Relaxed point defects in AlInS3 (P61)

Each is one defect in a periodic cell, named by the atoms that it adds and removes. Nearby atoms may have rearranged, and its site needn't be the most stable one. Unless it was free, the lattice is the bulk crystal's, which may come from another functional.

Be in place of one Al atom (Al17BeIn18S54, charge -1), loosely relaxed in r2SCAN:
90
Lattice="10.1687 5.8709 0 0 11.7419 0 0 0 17.9622" pbc="T T T"
S 9.117 8.063 2.037
S 1.936 11.792 2.034
S 5.714 13.901 2.039
S 2.339 8.045 2.07
S 5.376 5.915 2.157
S 8.754 11.781 2.155
In 1.134 5.865 2.344
In 7.93 5.876 2.327
In 4.437 11.728 2.261
S 2.377 3.726 2.668
S 5.747 9.61 2.668
S 9.148 15.456 2.672
Al 1.027 1.926 2.832
Al 4.404 7.832 2.885
Al 7.766 13.696 2.872
S 0.98 6.054 5.027
S 7.766 6.056 5.008
S 4.358 11.936 4.999
S 0.967 1.725 5.129
S 4.363 7.61 5.162
S 7.734 13.476 5.151
In 2.257 3.915 5.333
In 5.649 9.82 5.325
In 9.043 15.664 5.336
S 4.736 3.917 5.673
S 1.355 9.781 5.674
S 8.134 9.784 5.666
Al 2.206 7.716 5.869
Al 8.988 7.72 5.855
Al 5.576 13.588 5.859
S 2.025 3.872 8.007
S 5.418 9.749 7.998
S 8.803 15.617 8.003
S 2.373 7.551 8.147
S 9.149 7.554 8.136
S 5.757 13.427 8.139
In 1.122 9.773 8.35
In 7.903 9.776 8.345
In 4.513 3.904 8.352
S 5.753 6.053 8.667
S 2.366 11.92 8.667
S 9.144 11.923 8.664
Al 1.187 5.752 8.866
Al 7.966 5.754 8.864
Al 4.579 11.625 8.862
S 4.436 3.702 11.011
S 1.046 9.562 10.994
S 7.833 9.563 11.003
S 1.416 5.815 11.137
S 8.196 5.818 11.135
S 4.812 11.69 11.13
In 5.65 5.875 11.361
In 2.259 11.741 11.36
In 9.04 11.741 11.359
S 1.018 2.138 11.692
S 4.404 8.019 11.659
S 7.801 13.888 11.658
Al 2.38 3.893 11.881
Al 5.78 9.772 11.867
Al 9.173 15.643 11.877
S 5.805 5.707 14.011
S 2.445 11.533 13.97
S 9.188 11.564 14.008
S 2.438 4.144 14.145
S 5.842 10 14.135
S 9.236 15.871 14.143
In 1.192 1.921 14.447
In 4.509 7.833 14.375
In 7.911 13.701 14.369
S 2.037 7.834 14.644
S 8.854 7.827 14.636
S 5.428 13.718 14.612
Al 4.591 4.033 14.862
Al 1.227 9.908 14.91
Al 7.997 9.874 14.865
S 1.411 1.868 17.025
S 4.744 7.877 17.019
S 8.087 13.728 17.009
S 4.41 4.191 17.127
S 7.829 10.031 17.132
S 1.114 10.146 17.147
In 9.127 7.812 17.331
In 5.58 13.657 17.33
In 2.242 7.928 17.362
S 1.027 5.741 17.635
S 7.806 5.694 17.631
S 4.282 11.598 17.62
Al 5.594 5.988 17.845
Al 8.975 11.856 17.843
Be 2.197 11.863 17.859

Be in place of one Al atom (Al17BeIn18S54, charge +1), loosely relaxed in r2SCAN:
90
Lattice="10.1687 5.8709 0 0 11.7419 0 0 0 17.9622" pbc="T T T"
Be 2.02 11.553 0.045
S 2.253 8.014 2.027
S 9.16 8.032 1.982
S 5.653 13.771 1.981
S 1.969 11.702 2.107
S 5.303 5.954 2.173
S 8.719 11.74 2.175
In 1.105 5.816 2.372
In 7.843 5.842 2.375
S 2.414 3.697 2.647
S 5.648 9.662 2.629
S 9.064 15.428 2.644
In 4.366 11.768 2.686
Al 1.076 1.924 2.822
Al 4.311 7.869 2.878
Al 7.725 13.646 2.882
S 0.967 6.004 5.02
S 7.744 6.05 4.989
S 0.951 1.712 5.093
S 4.325 7.602 5.139
S 7.706 13.434 5.146
S 4.307 11.899 5.202
In 9.007 15.637 5.344
In 2.266 3.889 5.368
In 5.64 9.746 5.425
S 1.318 9.754 5.631
S 8.115 9.767 5.622
S 4.744 3.9 5.669
Al 8.972 7.71 5.845
Al 2.167 7.693 5.864
Al 5.59 13.595 5.939
S 2.037 3.842 8.019
S 8.787 15.61 7.983
S 2.375 7.539 8.125
S 9.164 7.541 8.111
S 5.44 9.719 8.053
S 5.786 13.437 8.194
In 1.112 9.757 8.322
In 4.521 3.911 8.381
In 7.933 9.762 8.351
S 2.379 11.9 8.649
S 9.153 11.916 8.629
S 5.745 6.068 8.651
Al 1.195 5.738 8.85
Al 7.956 5.755 8.843
Al 4.598 11.621 8.877
S 4.464 3.708 11.034
S 1.039 9.519 10.954
S 7.881 9.554 11.008
S 1.418 5.801 11.123
S 8.203 5.827 11.111
S 4.831 11.689 11.139
In 5.658 5.897 11.346
In 2.27 11.678 11.303
In 9.049 11.754 11.323
S 4.395 8.032 11.65
S 7.793 13.884 11.632
S 1.064 2.095 11.781
Al 5.81 9.762 11.829
Al 9.169 15.641 11.823
Al 2.402 3.902 11.876
S 2.514 11.375 13.909
S 5.884 5.777 14.023
S 9.25 11.603 14.019
S 2.496 4.174 14.148
S 5.941 9.94 14.102
S 9.239 15.912 14.098
In 4.496 7.842 14.339
In 7.966 13.73 14.31
In 1.475 1.857 14.392
S 5.503 13.787 14.616
S 2.021 7.768 14.659
Al 4.658 4.107 14.835
Al 1.204 9.849 14.875
Al 8.057 9.961 14.906
S 9.191 7.979 15.066
S 2.202 1.599 16.962
S 4.676 7.931 17.029
S 3.834 12.051 17.028
S 8.162 13.81 17.024
S 4.389 4.239 17.111
S 0.975 10.028 17.143
S 7.545 10.243 17.134
In 2.169 7.806 17.331
In 5.69 13.807 17.308
In 8.635 8.003 17.497
S 0.955 5.609 17.645
S 7.713 5.731 17.651
Al 5.5 6.041 17.871
Al 8.934 11.899 17.881

Be in place of one Al atom (Al17BeIn18S54, charge +3), loosely relaxed in r2SCAN:
90
Lattice="10.1687 5.8709 0 0 11.7419 0 0 0 17.9622" pbc="T T T"
S 2.823 12.977 0.136
S 2.147 11.947 1.843
S 5.76 13.734 1.879
S 2.289 8.101 2.042
S 9.102 8.019 2.109
S 8.807 11.737 2.143
S 5.29 5.941 2.158
In 7.82 5.829 2.437
In 1.181 5.881 2.401
S 5.751 9.603 2.621
S 9.12 15.457 2.631
S 2.424 3.721 2.683
In 4.572 11.719 2.742
Al 7.839 13.644 2.849
Al 1.017 2.036 2.921
Al 4.338 7.866 2.885
S 0.99 5.986 5.039
S 1.008 1.639 5.13
S 7.736 5.994 5.052
S 4.358 7.569 5.139
S 7.738 13.398 5.104
S 4.362 11.837 5.19
In 2.291 3.873 5.405
In 9.021 15.598 5.362
In 5.711 9.665 5.471
S 1.334 9.718 5.59
S 8.18 9.721 5.64
S 4.774 3.853 5.656
Al 9.006 7.65 5.863
Al 2.199 7.671 5.864
Al 5.636 13.56 5.931
S 2.073 3.826 8.037
S 8.819 15.563 8.018
S 2.418 7.532 8.131
S 9.225 7.496 8.128
S 5.5 9.653 8.08
S 5.857 13.396 8.181
In 1.133 9.708 8.277
In 4.569 3.871 8.352
In 7.996 9.715 8.36
S 2.469 11.854 8.43
S 5.771 6.033 8.637
S 9.183 11.889 8.64
Al 1.229 5.734 8.849
Al 7.985 5.731 8.843
Al 4.683 11.578 8.843
In 2.264 11.79 10.939
S 4.503 3.651 11.015
S 7.847 9.55 11.02
S 1.098 9.622 11.007
S 1.449 5.82 11.125
S 8.209 5.847 11.115
S 4.767 11.677 11.139
In 5.664 5.866 11.31
In 9.061 11.724 11.302
S 1.044 2.117 11.524
S 7.822 13.877 11.647
S 4.391 7.985 11.655
Al 2.447 3.92 11.804
Al 5.773 9.736 11.843
Al 9.172 15.674 11.818
In 1.099 1.908 14.029
S 5.799 5.642 13.998
S 9.251 11.53 13.984
S 2.445 4.029 14.102
S 5.855 9.954 14.113
S 9.179 15.917 14.091
In 4.5 7.779 14.316
In 7.992 13.663 14.267
S 2.435 11.584 14.483
S 2.015 7.763 14.642
Al 4.595 3.979 14.851
S 8.951 7.856 14.879
Al 1.091 9.77 14.9
Al 7.993 9.922 14.855
S 5.523 13.631 14.901
Be 1.926 11.712 16.508
S 1.173 1.848 16.987
S 4.725 7.975 16.986
S 8.483 13.826 16.965
S 4.405 4.247 17.136
S 7.696 10.211 17.12
S 0.981 10.06 17.154
In 2.24 7.858 17.333
In 6.104 14.165 17.344
In 8.758 7.968 17.547
S 1.123 5.629 17.672
S 7.727 5.733 17.677
Al 5.522 6.1 17.864
Al 9.092 11.859 17.854

Be in place of one Al atom (Al17BeIn18S54, atomic moments summing to 0.6 μB), relaxed in r2SCAN:
90
Lattice="10.1687 5.8709 0 0 11.7419 0 0 0 17.9622" pbc="T T T"
S 2.062 11.874 1.945
S 9.138 8.031 2.001
S 5.727 13.88 2.043
S 2.342 8.086 2.058
S 5.363 5.918 2.159
S 8.758 11.766 2.159
In 7.915 5.863 2.34
In 1.138 5.901 2.352
In 4.541 11.713 2.49
S 2.399 3.762 2.66
S 5.796 9.581 2.685
S 9.164 15.46 2.671
Al 1.042 1.994 2.811
Al 4.397 7.834 2.89
Al 7.8 13.69 2.873
S 7.767 6.046 5.007
S 0.978 6.056 5.021
S 0.982 1.711 5.087
S 4.357 11.892 5.077
S 7.737 13.462 5.145
S 4.359 7.594 5.162
In 2.261 3.92 5.341
In 5.68 9.76 5.389
In 9.042 15.654 5.359
S 4.74 3.9 5.664
S 1.354 9.781 5.672
S 8.158 9.771 5.672
Al 2.201 7.717 5.877
Al 9.003 7.702 5.853
Al 5.591 13.585 5.88
S 2.025 3.862 8
S 5.436 9.722 8.028
S 8.804 15.593 8.01
S 2.375 7.545 8.15
S 9.169 7.526 8.132
S 5.764 13.414 8.15
In 4.514 3.89 8.357
In 7.927 9.747 8.369
In 1.123 9.76 8.366
S 5.753 6.038 8.658
S 2.374 11.903 8.665
S 9.142 11.907 8.668
Al 1.188 5.745 8.867
Al 7.965 5.737 8.863
Al 4.586 11.609 8.873
S 4.433 3.687 11.015
S 1.042 9.555 11.011
S 7.838 9.554 11.026
S 1.415 5.812 11.137
S 8.187 5.815 11.134
S 4.812 11.686 11.139
In 5.644 5.863 11.352
In 2.258 11.733 11.355
In 9.039 11.74 11.362
S 1.011 2.129 11.672
S 4.401 8.007 11.658
S 7.782 13.88 11.667
Al 2.374 3.888 11.873
Al 5.774 9.764 11.867
Al 9.157 15.638 11.873
S 5.786 5.682 14.016
S 2.42 11.536 13.984
S 9.185 11.562 14.019
S 2.413 4.135 14.141
S 5.813 9.998 14.14
S 9.202 15.873 14.141
In 1.145 1.924 14.395
In 4.491 7.813 14.351
In 7.899 13.691 14.361
S 2.019 7.827 14.647
S 8.811 7.826 14.62
S 5.407 13.692 14.667
Al 4.558 4.023 14.867
Al 1.192 9.898 14.883
Al 7.97 9.884 14.855
S 1.354 1.886 16.992
S 4.729 7.887 17.009
S 8.102 13.73 17.019
S 4.372 4.203 17.138
S 7.803 10.041 17.128
S 1.049 10.129 17.129
In 9.065 7.797 17.286
In 2.229 7.922 17.347
In 5.61 13.73 17.34
S 1.029 5.736 17.648
S 7.781 5.676 17.637
S 4.181 11.68 17.744
Be 2.075 11.851 17.73
Al 5.573 5.998 17.847
Al 8.978 11.846 17.845

Be in place of one Al atom (Al17BeIn18S54, charge +2, atomic moments summing to 0.7 μB), loosely relaxed in r2SCAN:
90
Lattice="10.1687 5.8709 0 0 11.7419 0 0 0 17.9622" pbc="T T T"
Be 1.946 11.533 0.086
S 5.639 13.678 1.888
S 2.251 8.003 2.028
S 9.147 8.015 1.993
S 1.958 11.676 2.135
S 5.287 5.921 2.177
S 8.731 11.721 2.161
In 1.111 5.801 2.379
In 7.825 5.826 2.388
S 2.409 3.672 2.63
S 5.653 9.625 2.64
S 9.043 15.412 2.622
In 4.355 11.708 2.733
Al 1.066 1.911 2.84
Al 7.717 13.623 2.845
Al 4.306 7.841 2.891
S 0.966 5.987 5.023
S 7.747 6.028 4.997
S 0.957 1.695 5.104
S 7.685 13.419 5.11
S 4.324 7.576 5.151
S 4.309 11.865 5.224
In 9.003 15.609 5.339
In 2.261 3.875 5.376
In 5.649 9.707 5.454
S 1.314 9.741 5.621
S 8.122 9.754 5.63
S 4.737 3.878 5.658
Al 8.975 7.695 5.849
Al 2.163 7.682 5.865
Al 5.588 13.577 5.941
S 2.038 3.84 8.027
S 8.8 15.591 7.991
S 2.374 7.546 8.129
S 9.176 7.531 8.114
S 5.452 9.7 8.079
S 5.807 13.432 8.194
In 1.122 9.764 8.316
In 4.524 3.897 8.366
In 7.949 9.752 8.352
S 5.751 6.051 8.643
S 2.402 11.901 8.648
S 9.152 11.916 8.63
Al 1.196 5.742 8.843
Al 7.966 5.744 8.835
Al 4.623 11.617 8.878
S 4.474 3.687 11.031
S 1.072 9.544 10.99
S 7.891 9.543 11.019
S 1.422 5.8 11.12
S 8.208 5.843 11.103
S 4.847 11.69 11.152
In 5.662 5.888 11.321
In 2.31 11.686 11.285
In 9.047 11.749 11.307
S 4.397 8.02 11.649
S 7.828 13.9 11.655
S 1.064 2.087 11.758
Al 2.416 3.91 11.849
Al 5.816 9.746 11.825
Al 9.189 15.677 11.829
S 5.883 5.76 14.011
S 2.516 11.495 14.037
S 9.262 11.593 14.012
S 2.5 4.183 14.135
S 5.918 9.945 14.101
S 9.242 15.97 14.103
In 1.37 1.954 14.338
In 4.5 7.825 14.33
In 8.026 13.747 14.305
S 5.543 13.771 14.643
S 2.019 7.829 14.655
Al 4.668 4.095 14.828
Al 1.184 9.892 14.912
Al 8.033 9.984 14.904
S 9.147 7.981 15.08
S 4.667 7.924 17.019
S 3.697 12.128 17.016
S 8.247 13.829 17.01
S 2.12 1.642 17.053
S 4.378 4.227 17.101
S 7.523 10.274 17.129
S 0.922 10.022 17.17
In 2.164 7.803 17.338
In 5.789 13.88 17.258
In 8.552 8.019 17.53
S 0.975 5.594 17.629
S 7.689 5.73 17.644
Al 5.481 6.039 17.88
Al 8.96 11.892 17.874
